Relaxed point defects in InSc4N5 (R-3m)

Each is one defect in a periodic cell, named by the atoms that it adds and removes. Nearby atoms may have rearranged, and its site needn't be the most stable one. Unless it was free, the lattice is the bulk crystal's, which may come from another functional.

N in place of one In atom (In8N46Sc36, charge -1, atomic moments summing to 0.7 μB), loosely relaxed in r2SCAN+rVV10:
90
Lattice="4.8074 8.3266 0 -4.8074 8.3266 0 0 3.7007 12.9905" pbc="T T T"
In -0.01 11.082 0.01
N -0.019 15.965 0.876
N -0.009 3.713 1.351
N -1.654 6.493 1.356
N 1.632 6.494 1.365
N 0.012 9.255 1.371
N -1.587 12.086 1.354
N 1.583 12.083 1.355
N -0.048 14.828 1.355
N 3.126 9.299 1.477
N -3.095 9.355 1.481
Sc 0.002 1.846 2.587
Sc -1.626 4.644 2.619
Sc 1.603 4.642 2.609
Sc -0.025 7.426 2.597
Sc -1.593 10.214 2.631
Sc 1.573 10.216 2.63
Sc -3.163 7.514 2.659
Sc 3.097 7.511 2.698
Sc -0.008 12.932 2.672
N -0.009 5.567 3.894
N -1.596 8.344 3.919
N 1.574 8.346 3.93
N -3.205 11.14 3.93
N 3.19 11.134 3.927
N 0.001 11.154 3.924
N -1.607 13.907 3.898
N 1.593 13.901 3.907
N -0.009 16.673 3.903
Sc -0.005 3.711 5.192
Sc -1.609 6.488 5.21
Sc 1.586 6.485 5.22
Sc -3.208 9.282 5.225
Sc -0.004 9.267 5.216
Sc 3.203 9.289 5.233
Sc -1.615 12.047 5.223
Sc 1.606 12.048 5.224
Sc -0.002 14.825 5.211
N -0.004 1.859 6.49
N -1.607 4.635 6.495
N 1.598 4.638 6.495
N -3.213 7.41 6.479
N -0.007 7.407 6.478
N 3.199 7.41 6.479
N -1.61 10.19 6.476
N 1.599 10.188 6.481
N -0.007 12.967 6.489
Sc -0.001 5.546 7.796
Sc -1.602 8.325 7.781
Sc 1.608 8.326 7.78
Sc -3.205 11.103 7.805
Sc 0.004 11.108 7.782
Sc 3.21 11.105 7.807
Sc -1.608 13.872 7.797
Sc 1.612 13.87 7.8
Sc 0.004 16.663 7.804
N -1.615 6.477 9.048
N -0.007 9.248 9.023
N -0.003 3.689 9.078
N 1.609 6.475 9.051
N -3.202 9.236 9.055
N 3.197 9.232 9.054
N -1.597 12.02 9.057
N 1.587 12.021 9.054
N -0.003 14.796 9.086
Sc 0.01 7.376 10.344
Sc -1.582 10.174 10.345
Sc 1.595 10.168 10.344
Sc 1.628 15.704 10.349
Sc -3.236 12.908 10.442
Sc 0.008 12.925 10.384
Sc 3.253 12.904 10.445
Sc -1.61 15.703 10.353
Sc 0.007 18.532 10.448
N -0.004 5.586 11.532
N 3.129 11.032 11.545
N -1.579 8.281 11.59
N 1.571 8.282 11.597
N -3.146 11.032 11.555
N -0.01 11.095 11.629
N -1.613 13.866 11.625
N 1.601 13.867 11.63
N -0.003 16.639 11.635
In -3.115 9.193 12.859
In 3.117 9.198 12.875
In -1.536 6.364 12.968
In 1.536 6.373 12.977
In -0.004 9.249 12.968
In -1.697 12.021 12.986
In 1.677 12.009 12.978

N in place of one In atom (In8N46Sc36, charge -3, atomic moments summing to 0.7 μB), loosely relaxed in r2SCAN+rVV10:
90
Lattice="4.8074 8.3266 0 -4.8074 8.3266 0 0 3.7007 12.9905" pbc="T T T"
In -1.704 8.317 0.007
In 1.719 8.312 0
In 0 11.082 0.031
In -1.547 13.952 0.019
In 1.545 13.961 0.017
In -3.157 11.119 0.087
In 3.152 11.12 0.095
N 0 3.701 1.359
N -1.598 6.47 1.372
N 1.601 6.473 1.377
N 0.004 9.244 1.373
N -1.59 12.042 1.394
N 1.59 12.047 1.395
N -3.132 9.304 1.456
N 3.133 9.31 1.459
N 0.003 14.741 1.469
Sc -0.006 1.804 2.544
Sc -3.253 7.435 2.549
Sc 3.237 7.431 2.549
Sc -1.623 4.632 2.637
Sc 1.607 4.635 2.639
Sc -0.009 7.415 2.606
Sc -1.598 10.174 2.647
Sc 1.584 10.166 2.647
Sc -0.008 12.958 2.645
N -0.003 5.547 3.913
N -1.593 8.323 3.941
N 1.588 8.325 3.941
N -3.203 11.113 3.937
N 3.195 11.111 3.94
N -1.617 13.865 3.933
N 1.607 13.861 3.938
N -0.005 16.655 3.907
N -0.001 11.094 3.965
Sc -0.002 3.68 5.192
Sc -1.615 6.474 5.201
Sc 1.614 6.473 5.199
Sc -3.209 9.236 5.198
Sc -0.002 9.24 5.224
Sc 3.209 9.239 5.193
Sc -1.603 12.02 5.226
Sc 1.601 12.022 5.222
Sc 0.001 14.797 5.212
N 0 7.378 6.49
N -1.617 10.168 6.5
N 1.61 10.165 6.507
N -3.207 12.939 6.511
N -0.004 12.95 6.509
N 3.207 12.938 6.508
N -1.597 15.713 6.491
N 1.589 15.715 6.485
N -0.001 18.491 6.504
Sc 0.003 5.529 7.798
Sc -1.601 8.299 7.786
Sc 1.608 8.302 7.781
Sc -3.204 11.074 7.797
Sc 0.004 11.086 7.786
Sc 3.212 11.077 7.796
Sc -1.609 13.861 7.807
Sc 1.619 13.86 7.812
Sc 0.004 16.65 7.821
N 0.002 9.209 9.038
N -0.002 3.684 9.074
N -1.616 6.468 9.053
N 1.616 6.465 9.072
N -3.193 9.215 9.061
N 3.203 9.215 9.06
N -1.589 12.008 9.074
N 1.585 12.006 9.075
N 0.001 14.781 9.099
Sc 0.002 7.42 10.338
Sc -1.581 10.138 10.37
Sc 1.588 10.158 10.356
Sc -3.193 12.859 10.402
Sc 0.009 12.925 10.405
Sc 3.216 12.882 10.393
Sc -1.613 15.722 10.393
Sc 1.617 15.717 10.385
Sc -0.01 18.549 10.472
N 3.071 10.938 11.543
N -3.072 10.969 11.525
N -0.007 5.712 11.56
N -1.599 8.282 11.634
N -0.004 11.102 11.63
N 0.005 16.615 11.65
N 1.609 8.284 11.655
N -1.634 13.855 11.652
N 1.631 13.857 11.653
N -0.02 4.474 11.972
In 0.009 9.26 12.969

Sc in place of one N atom (In9N44Sc37, charge +4), loosely relaxed in r2SCAN+rVV10:
90
Lattice="4.8074 8.3266 0 -4.8074 8.3266 0 0 3.7007 12.9905" pbc="T T T"
In 1.59 2.762 0.019
In 0.046 5.552 0.03
In 1.598 8.317 0.02
In 4.795 8.318 0.018
In -1.578 8.356 0.028
In 3.198 11.083 0.021
In -3.059 5.619 0.598
N 1.651 6.463 1.34
N 0.019 9.285 1.343
N -0.011 3.706 1.353
N -3.199 9.226 1.356
N 3.214 9.245 1.356
N -1.609 12.016 1.397
N 1.619 11.989 1.408
N -0.016 14.817 1.404
N -1.465 6.538 1.472
Sc -0.008 1.845 2.615
Sc 1.604 4.619 2.607
Sc 0.029 7.424 2.644
Sc 3.186 7.397 2.613
Sc -1.613 10.181 2.612
Sc 1.586 10.159 2.607
Sc -1.532 4.592 2.729
Sc -3.205 7.477 2.728
Sc -0.059 12.927 2.673
N 0.016 5.546 3.941
N -1.6 8.334 3.94
N 1.612 8.323 3.921
N -3.211 11.094 3.916
N -0.008 11.092 3.925
N 3.214 11.094 3.922
N -1.61 13.868 3.926
N 1.605 13.875 3.92
N 0.001 16.655 3.927
Sc 0.007 3.679 5.195
Sc -1.613 6.478 5.201
Sc 1.598 6.468 5.194
Sc 3.194 9.236 5.183
Sc -3.224 9.258 5.224
Sc -0.021 9.251 5.19
Sc -1.629 12.013 5.192
Sc 1.572 12.015 5.153
Sc -0.023 14.8 5.196
N -0.018 7.398 6.511
N 3.195 7.392 6.512
N -1.626 10.161 6.519
N 1.586 10.164 6.492
N 4.798 10.168 6.518
N -3.207 12.927 6.506
N -0.019 12.937 6.491
N 3.189 12.938 6.484
N 1.588 15.72 6.516
Sc -0.015 5.547 7.733
Sc 1.567 8.311 7.745
Sc -0.015 11.094 7.733
Sc 3.117 11.118 7.662
Sc 1.568 13.802 7.668
Sc -1.612 8.312 7.75
Sc -3.222 11.107 7.751
Sc -1.637 13.86 7.751
Sc -0.041 16.629 7.775
N -0.033 3.758 9.032
N -1.576 6.415 9.031
N 1.583 6.459 9.106
N -0.026 9.236 9.087
N 3.145 9.231 9.079
N -1.625 12.012 9.088
N 1.573 12.009 9.06
N -0.034 14.754 9.076
N -3.284 9.212 9.177
Sc 1.677 15.319 10.122
Sc -0.326 18.775 10.099
Sc -1.444 10.269 10.294
Sc -1.706 15.669 10.329
Sc 0.001 7.37 10.374
Sc 1.556 10.155 10.351
Sc -0.038 12.921 10.352
Sc 3.171 12.93 10.381
Sc -3.229 12.967 10.369
Sc 1.233 17.382 11.193
N -0.023 5.541 11.614
N 1.566 8.299 11.609
N -0.029 11.082 11.642
N 3.177 11.109 11.582
N 1.597 13.848 11.589
N -1.64 13.857 11.62
N -1.78 8.344 11.663
N -3.267 10.962 11.666
In -0.016 14.859 12.959
In -1.552 17.527 12.958

Sc in place of one N atom (In9N44Sc37, charge +6), loosely relaxed in r2SCAN+rVV10:
90
Lattice="4.8074 8.3266 0 -4.8074 8.3266 0 0 3.7007 12.9905" pbc="T T T"
In 1.581 2.759 0.021
In 0.017 5.553 0.04
In -1.586 8.337 0.042
In 1.596 8.319 0.031
In 4.791 8.326 0.031
In 3.198 11.088 0.026
In 3.12 5.577 0.087
In -0.02 11.013 0.088
In -3.061 5.654 0.613
N -1.582 12.035 1.332
N -0.012 3.716 1.351
N 1.612 6.485 1.38
N -3.192 9.222 1.353
N 3.204 9.249 1.362
N 0.018 9.252 1.38
N 1.585 12.004 1.358
N -0.043 14.804 1.377
N -1.473 6.538 1.484
Sc -0.014 1.848 2.618
Sc 1.589 4.625 2.637
Sc 3.181 7.412 2.646
Sc -1.62 10.171 2.639
Sc 1.597 10.159 2.636
Sc -1.532 4.602 2.737
Sc 0.022 7.422 2.675
Sc -0.048 12.94 2.697
Sc -3.203 7.484 2.75
N 0.015 5.539 3.949
N -1.605 8.344 3.948
N 1.611 8.331 3.938
N -3.199 11.101 3.909
N -0.007 11.102 3.923
N 3.211 11.1 3.922
N -1.606 13.867 3.927
N 1.603 13.878 3.912
N 0.002 16.657 3.934
Sc 0.009 3.679 5.205
Sc -1.612 6.48 5.215
Sc 1.605 6.475 5.208
Sc 3.199 9.24 5.2
Sc -3.225 9.261 5.236
Sc -0.013 9.257 5.207
Sc -1.621 12.017 5.201
Sc 1.578 12.014 5.167
Sc -0.022 14.807 5.211
N -0.007 7.405 6.515
N -1.621 10.163 6.538
N 1.593 10.171 6.51
N -3.197 12.931 6.519
N -0.01 12.941 6.51
N 3.195 12.94 6.489
N -1.61 15.719 6.523
N 1.598 15.719 6.532
N -0.002 18.499 6.532
Sc -0.002 5.547 7.727
Sc -1.593 8.32 7.743
Sc -3.207 11.117 7.748
Sc 3.128 11.119 7.674
Sc 1.576 13.798 7.665
Sc -1.624 13.854 7.749
Sc 1.57 8.321 7.752
Sc -0.015 11.094 7.752
Sc -0.038 16.632 7.788
N -0.023 3.783 9.039
N -1.532 6.399 9.032
N 1.592 6.464 9.117
N -0.021 9.232 9.11
N 3.177 9.228 9.114
N -1.627 12.011 9.115
N 1.59 12.015 9.095
N -0.032 14.778 9.11
N -3.296 9.191 9.232
Sc 1.742 15.33 10.067
Sc -0.26 18.809 10.084
Sc -1.483 10.24 10.323
Sc -1.742 15.643 10.289
Sc 0 7.378 10.38
Sc 1.567 10.157 10.361
Sc -0.033 12.923 10.362
Sc 3.186 12.934 10.384
Sc -3.22 12.961 10.378
Sc 1.141 17.279 11.244
N -0.019 5.536 11.618
N -1.813 8.326 11.63
N 1.612 8.306 11.638
N 3.207 11.065 11.618
N -1.617 13.891 11.642
N 1.569 13.901 11.618
N -3.314 10.881 11.661
N -0.039 11.078 11.668

Sc in place of one N atom (In9N44Sc37, charge +5, atomic moments summing to 0.6 μB), loosely relaxed in r2SCAN+rVV10:
90
Lattice="4.8074 8.3266 0 -4.8074 8.3266 0 0 3.7007 12.9905" pbc="T T T"
In 1.584 2.76 0.011
In 0.025 5.551 0.026
In 3.162 5.551 0.034
In -1.586 8.343 0.025
In 1.596 8.318 0.02
In 4.793 8.323 0.016
In -0.021 11.06 0.034
In 3.199 11.087 0.015
In -3.067 5.641 0.603
N -0.013 3.711 1.346
N -3.197 9.225 1.346
N -1.594 12.029 1.343
N 1.623 6.475 1.357
N 3.206 9.248 1.351
N 0.014 9.264 1.358
N 1.596 11.999 1.364
N -0.036 14.809 1.376
N -1.475 6.537 1.469
Sc -0.012 1.847 2.61
Sc 1.593 4.623 2.618
Sc 3.18 7.407 2.627
Sc -1.619 10.176 2.621
Sc 1.592 10.159 2.618
Sc -1.535 4.597 2.725
Sc 0.024 7.421 2.653
Sc -3.206 7.483 2.734
Sc -0.054 12.935 2.678
N 0.013 5.542 3.937
N -1.604 8.34 3.935
N 1.609 8.329 3.925
N -3.205 11.099 3.904
N -0.01 11.098 3.914
N 3.21 11.097 3.914
N -1.608 13.867 3.917
N 1.601 13.876 3.907
N 0 16.656 3.923
Sc 0.008 3.68 5.195
Sc -1.614 6.479 5.203
Sc 1.602 6.471 5.195
Sc 3.197 9.238 5.187
Sc -3.224 9.259 5.225
Sc -0.018 9.254 5.195
Sc -1.625 12.016 5.191
Sc 1.575 12.014 5.155
Sc -0.023 14.804 5.198
N -0.013 7.4 6.506
N 3.197 7.392 6.511
N -1.625 10.163 6.523
N 1.59 10.168 6.493
N -3.203 12.93 6.506
N -0.014 12.939 6.493
N 3.193 12.939 6.479
N 1.592 15.72 6.518
N -0.004 18.496 6.518
Sc -0.007 5.547 7.728
Sc -1.6 8.316 7.741
Sc 1.57 8.315 7.744
Sc -3.213 11.113 7.746
Sc -0.014 11.093 7.736
Sc 3.124 11.117 7.664
Sc 1.573 13.801 7.661
Sc -1.628 13.858 7.746
Sc -0.038 16.63 7.776
N -0.027 3.767 9.034
N -1.555 6.407 9.027
N 1.594 6.464 9.109
N -0.021 9.235 9.092
N 3.162 9.233 9.087
N -1.623 12.012 9.095
N 1.584 12.011 9.072
N -0.029 14.763 9.082
N -3.285 9.202 9.199
Sc 1.711 15.322 10.089
Sc -0.29 18.788 10.087
Sc 1.565 10.156 10.349
Sc -1.457 10.256 10.303
Sc -1.709 15.662 10.308
Sc 0.005 7.376 10.371
Sc -0.032 12.922 10.35
Sc 3.179 12.931 10.379
Sc -3.22 12.966 10.367
Sc 1.198 17.329 11.212
N -0.02 5.537 11.609
N -1.782 8.331 11.634
N 1.592 8.304 11.62
N -0.03 11.081 11.649
N 3.194 11.082 11.599
N -1.624 13.873 11.626
N 1.582 13.874 11.602
N -3.288 10.923 11.658

In in place of one N atom (In10N44Sc36, charge +2), loosely relaxed in r2SCAN+rVV10:
90
Lattice="4.8074 8.3266 0 -4.8074 8.3266 0 0 3.7007 12.9905" pbc="T T T"
In -1.579 2.764 0.007
In -0.004 5.548 0.002
In 1.599 8.33 0.006
In -3.093 5.592 0.106
In 0.016 10.986 0.109
In 3.004 5.654 0.589
N 0.018 3.721 1.342
N -3.201 9.246 1.346
N 3.196 9.227 1.338
N 1.602 12.025 1.335
N -1.594 6.489 1.384
N -0.005 9.24 1.384
N -1.602 11.997 1.436
N 0.018 14.813 1.432
N 1.466 6.564 1.483
Sc -0.007 1.846 2.611
Sc -3.206 7.419 2.642
Sc -1.627 10.161 2.642
Sc 1.6 10.174 2.649
Sc -1.609 4.621 2.65
Sc 1.528 4.586 2.744
Sc -0.042 7.418 2.676
Sc 3.198 7.473 2.746
Sc 0.018 12.944 2.688
N -0.025 5.54 3.932
N -1.625 8.333 3.921
N 1.597 8.349 3.935
N -3.232 11.096 3.915
N -0.002 11.099 3.914
N 3.198 11.103 3.89
N -1.616 13.884 3.904
N 1.602 13.874 3.912
N -0.008 16.677 3.917
Sc -0.018 3.684 5.212
Sc -1.614 6.476 5.213
Sc 1.599 6.483 5.218
Sc -3.206 9.241 5.206
Sc 0.003 9.26 5.209
Sc 3.211 9.263 5.226
Sc -1.584 12.013 5.182
Sc 1.603 12.022 5.205
Sc 0.015 14.801 5.211
N -0.003 7.411 6.474
N -4.799 10.18 6.486
N -1.594 10.183 6.478
N 1.598 10.185 6.481
N -3.192 12.947 6.464
N 0.005 12.949 6.477
N 3.187 12.947 6.485
N -1.599 15.713 6.48
N 1.602 15.722 6.487
Sc -0.019 5.556 7.726
Sc 1.59 8.338 7.736
Sc -3.139 11.115 7.682
Sc 3.185 11.107 7.738
Sc -1.582 13.816 7.678
Sc -1.587 8.329 7.758
Sc 0.024 11.087 7.784
Sc 1.607 13.858 7.758
Sc 0.007 16.649 7.765
N 0.035 3.791 8.988
N 1.537 6.415 8.999
N 3.219 9.243 9.005
N -3.158 9.263 9.044
N -1.591 6.479 9.071
N 0.026 9.232 9.08
N -1.579 12.014 9.069
N 1.631 12.017 9.084
N 0.013 14.761 9.06
Sc -1.758 15.475 10.048
Sc 0.142 18.771 10.043
Sc 1.687 10.132 10.342
Sc -1.557 10.164 10.342
Sc -3.183 12.944 10.338
Sc 0.034 12.921 10.338
Sc 1.691 15.667 10.285
Sc -0.012 7.387 10.351
Sc 3.207 12.958 10.376
N 0.017 5.541 11.605
N -1.601 8.309 11.62
N 1.808 8.288 11.602
N 3.358 10.951 11.571
N -3.187 11.071 11.609
N -1.565 13.874 11.609
N 1.623 13.884 11.605
In -0.552 16.981 11.612
N 0.056 11.068 11.652
In -4.79 12.004 12.981
In -1.592 12.019 12.985
In -3.179 14.797 12.982

In in place of one N atom (In10N44Sc36, charge +4), loosely relaxed in r2SCAN+rVV10:
90
Lattice="4.8074 8.3266 0 -4.8074 8.3266 0 0 3.7007 12.9905" pbc="T T T"
In -1.593 2.773 0.004
In 0.002 5.542 0.009
In -4.801 8.33 0.003
In -1.605 8.326 0.007
In 1.609 8.327 0.012
In -3.205 11.098 0.002
In -2.981 5.676 0.222
In 2.987 5.675 0.227
In 0 10.847 0.223
N -1.587 12.034 1.34
N 1.593 12.03 1.321
N 0.001 14.788 1.332
N 0.006 3.714 1.364
N 1.545 6.512 1.449
N -3.185 9.242 1.37
N 0.008 9.182 1.449
N 3.196 9.24 1.359
N -1.537 6.506 1.451
Sc -0.009 1.847 2.607
Sc -0.011 12.956 2.644
Sc -1.583 4.615 2.679
Sc 1.566 4.612 2.677
Sc -3.21 7.428 2.675
Sc -0.005 7.399 2.683
Sc 3.193 7.427 2.681
Sc -1.64 10.155 2.668
Sc 1.62 10.159 2.676
N -0.002 5.534 3.943
N -1.615 8.335 3.942
N 1.616 8.335 3.939
N -3.206 11.101 3.916
N 0.004 11.104 3.918
N 3.204 11.1 3.912
N -1.597 13.874 3.91
N 1.601 13.874 3.913
N -0.001 16.652 3.918
Sc -0.001 3.684 5.21
Sc -1.617 6.478 5.213
Sc 1.609 6.476 5.214
Sc -3.218 9.25 5.22
Sc 3.214 9.248 5.222
Sc -0.007 9.263 5.204
Sc -1.6 12.025 5.193
Sc 1.588 12.026 5.189
Sc -0.003 14.806 5.213
N 0 1.855 6.503
N 0.007 7.409 6.499
N -1.599 10.176 6.504
N 1.608 10.178 6.512
N -3.19 12.948 6.494
N 3.198 12.945 6.504
N 0.002 12.951 6.505
N -1.603 15.724 6.503
N 1.607 15.721 6.504
Sc -0.01 5.549 7.736
Sc -1.584 8.348 7.741
Sc 1.569 8.347 7.725
Sc -3.174 11.111 7.736
Sc 3.167 11.119 7.729
Sc -1.599 13.84 7.728
Sc 1.594 13.845 7.733
Sc -0.002 11.1 7.795
Sc 0.004 16.65 7.794
N 0.019 3.755 9.049
N -1.549 6.454 9.045
N 1.561 6.442 9.055
N -3.206 9.247 9.094
N 0.006 9.245 9.091
N 3.227 9.239 9.114
N -1.602 12.03 9.089
N 1.607 12.026 9.09
N 0.003 14.814 9.105
Sc -1.801 15.613 10.145
Sc 1.814 15.596 10.174
Sc -0.008 18.742 10.156
Sc 0.006 7.406 10.373
Sc -1.605 10.17 10.365
Sc 1.614 10.172 10.363
Sc 3.195 12.94 10.4
Sc -3.201 12.952 10.357
Sc 0.005 12.956 10.363
N 0 5.55 11.614
N -1.646 8.318 11.629
N 1.654 8.318 11.632
N -3.228 11.058 11.647
N 3.245 11.068 11.61
N -1.575 13.916 11.647
N 1.596 13.921 11.608
N 0.004 11.099 11.676
In 0.001 16.652 11.72

In in place of one N atom (In10N44Sc36, charge +3, atomic moments summing to 0.7 μB), loosely relaxed in r2SCAN+rVV10:
90
Lattice="4.8074 8.3266 0 -4.8074 8.3266 0 0 3.7007 12.9905" pbc="T T T"
In -1.578 2.763 0.007
In -0.011 5.549 0.005
In 1.597 8.335 0.009
In -3.077 5.594 0.107
In 0.022 10.972 0.109
In 2.975 5.668 0.552
N 0.017 3.722 1.344
N -3.2 9.246 1.348
N 3.196 9.228 1.341
N 1.603 12.024 1.334
N -1.594 6.491 1.39
N -0.007 9.238 1.389
N -1.599 12.006 1.407
N 0.01 14.805 1.398
N 1.464 6.565 1.492
Sc -0.012 1.847 2.603
Sc -1.613 4.621 2.645
Sc -3.213 7.418 2.637
Sc -1.632 10.163 2.633
Sc 1.598 10.175 2.644
Sc 1.523 4.592 2.736
Sc -0.047 7.42 2.674
Sc 3.189 7.472 2.737
Sc 0.008 12.945 2.669
N -0.025 5.538 3.937
N -1.625 8.336 3.923
N 1.6 8.349 3.938
N -3.226 11.098 3.912
N 0 11.101 3.912
N 3.199 11.102 3.895
N -1.613 13.883 3.904
N 1.599 13.874 3.909
N -0.007 16.67 3.914
Sc -0.02 3.684 5.206
Sc -1.619 6.476 5.206
Sc 1.596 6.483 5.212
Sc -3.21 9.243 5.203
Sc -0.003 9.263 5.201
Sc 3.21 9.262 5.223
Sc -1.588 12.015 5.175
Sc 1.596 12.024 5.194
Sc 0.008 14.804 5.206
N -3.2 7.393 6.49
N 0.002 7.412 6.482
N -4.8 10.18 6.489
N -1.59 10.179 6.482
N 1.607 10.18 6.495
N -3.19 12.946 6.467
N 0.007 12.947 6.481
N 3.19 12.943 6.491
N -1.599 15.716 6.486
Sc -0.021 5.555 7.723
Sc 1.582 8.336 7.727
Sc -3.139 11.115 7.682
Sc 3.183 11.113 7.732
Sc -1.584 13.814 7.678
Sc -1.59 8.332 7.757
Sc 0.023 11.088 7.785
Sc 1.603 13.858 7.755
Sc 0.014 16.645 7.767
N 0.037 3.789 8.994
N 1.537 6.413 9.004
N -1.587 6.476 9.076
N 0.032 9.23 9.085
N 3.248 9.226 9.058
N -3.162 9.261 9.05
N -1.576 12.015 9.068
N 1.636 12.012 9.088
N 0.015 14.769 9.064
Sc -1.766 15.478 10.044
Sc 0.137 18.777 10.048
Sc -1.557 10.164 10.345
Sc -3.181 12.944 10.343
Sc 0.034 12.922 10.344
Sc 1.705 15.661 10.283
Sc -0.012 7.385 10.354
Sc 1.682 10.135 10.354
Sc 3.207 12.96 10.379
N 0.016 5.542 11.605
N -1.599 8.309 11.619
N 1.816 8.294 11.627
N 3.356 10.95 11.59
N -3.185 11.07 11.607
N -1.563 13.878 11.607
N 1.624 13.885 11.603
In -0.522 16.966 11.612
N 0.056 11.069 11.654
In -4.789 12.006 12.982
In -1.593 12.021 12.985
In -3.181 14.794 12.981
